Relaxed crystal structures

Sc5CN4 (I4/m), relaxed in r2SCAN+rVV10:
{"group": "I4/m", "cell": {"a": 7.174, "c": 4.5}, "sites": [["Sc", "2a", 0, 0, 0], ["Sc", "8h", 0.1953, 0.3963, 0], ["C", "2b", 0, 0, 0.5], ["N", "8h", 0.0993, 0.6993, 0]]}

Sc6Mg2C (Fm-3m), relaxed in r2SCAN+rVV10:
{"group": "Fm-3m", "cell": {"a": 9.217}, "sites": [["Sc", "24e", 0.244, 0, 0], ["Mg", "8c", 0.25, 0.25, 0.25], ["C", "4a", 0, 0, 0]]}

Sc6Mg2C (Fm-3m), relaxed in PBEsol:
{"group": "Fm-3m", "cell": {"a": 9.148}, "sites": [["Sc", "24e", 0.244, 0, 0], ["Mg", "8c", 0.25, 0.25, 0.25], ["C", "4a", 0, 0, 0]]}

Sc5W2C7 (Cmmm), relaxed in r2SCAN+rVV10:
{"group": "Cmmm", "cell": {"a": 7.877, "b": 13.809, "c": 3.211}, "sites": [["Sc", "2a", 0, 0, 0], ["Sc", "8q", 0.2083, 0.3723, 0.5], ["W", "4i", 0, 0.2134, 0], ["C", "2b", 0.5, 0, 0], ["C", "4e", 0.25, 0.25, 0], ["C", "4g", 0.3294, 0, 0], ["C", "4j", 0, 0.1175, 0.5]]}

Sc5W2C7 (C2/m), relaxed in r2SCAN+rVV10:
{"group": "C2/m", "cell": {"a": 14.09, "b": 3.172, "c": 7.88, "beta": 111.76}, "sites": [["Sc", "2a", 0, 0, 0], ["Sc", "4i", 0.1437, 0, 0.4355], ["Sc", "4i", 0.4271, 0, 0.28], ["W", "4i", 0.2929, 0, 0.8521], ["C", "2c", 0, 0, 0.5], ["C", "4i", 0.1496, 0, 0.9418], ["C", "4i", 0.2781, 0, 0.3358], ["C", "4i", 0.4184, 0, 0.7897]]}

Sc5HfC4 (C2/m), relaxed in r2SCAN+rVV10:
{"group": "C2/m", "cell": {"a": 14.394, "b": 3.311, "c": 6.641, "beta": 102.86}, "sites": [["Sc", "2a", 0, 0, 0], ["Sc", "4i", 0.3326, 0, 0.6448], ["Sc", "4i", 0.341, 0, 0.1908], ["Hf", "2c", 0, 0, 0.5], ["C", "4i", 0.1668, 0, 0.5873], ["C", "4i", 0.4992, 0, 0.7522]]}

Sc3CoC4 (Immm), relaxed in r2SCAN+rVV10:
{"group": "Immm", "cell": {"a": 3.42, "b": 4.316, "c": 11.898}, "sites": [["Sc", "2a", 0, 0, 0], ["Sc", "4j", 0.5, 0, 0.3118], ["Co", "2c", 0.5, 0.5, 0], ["C", "8l", 0, 0.332, 0.3764]]}
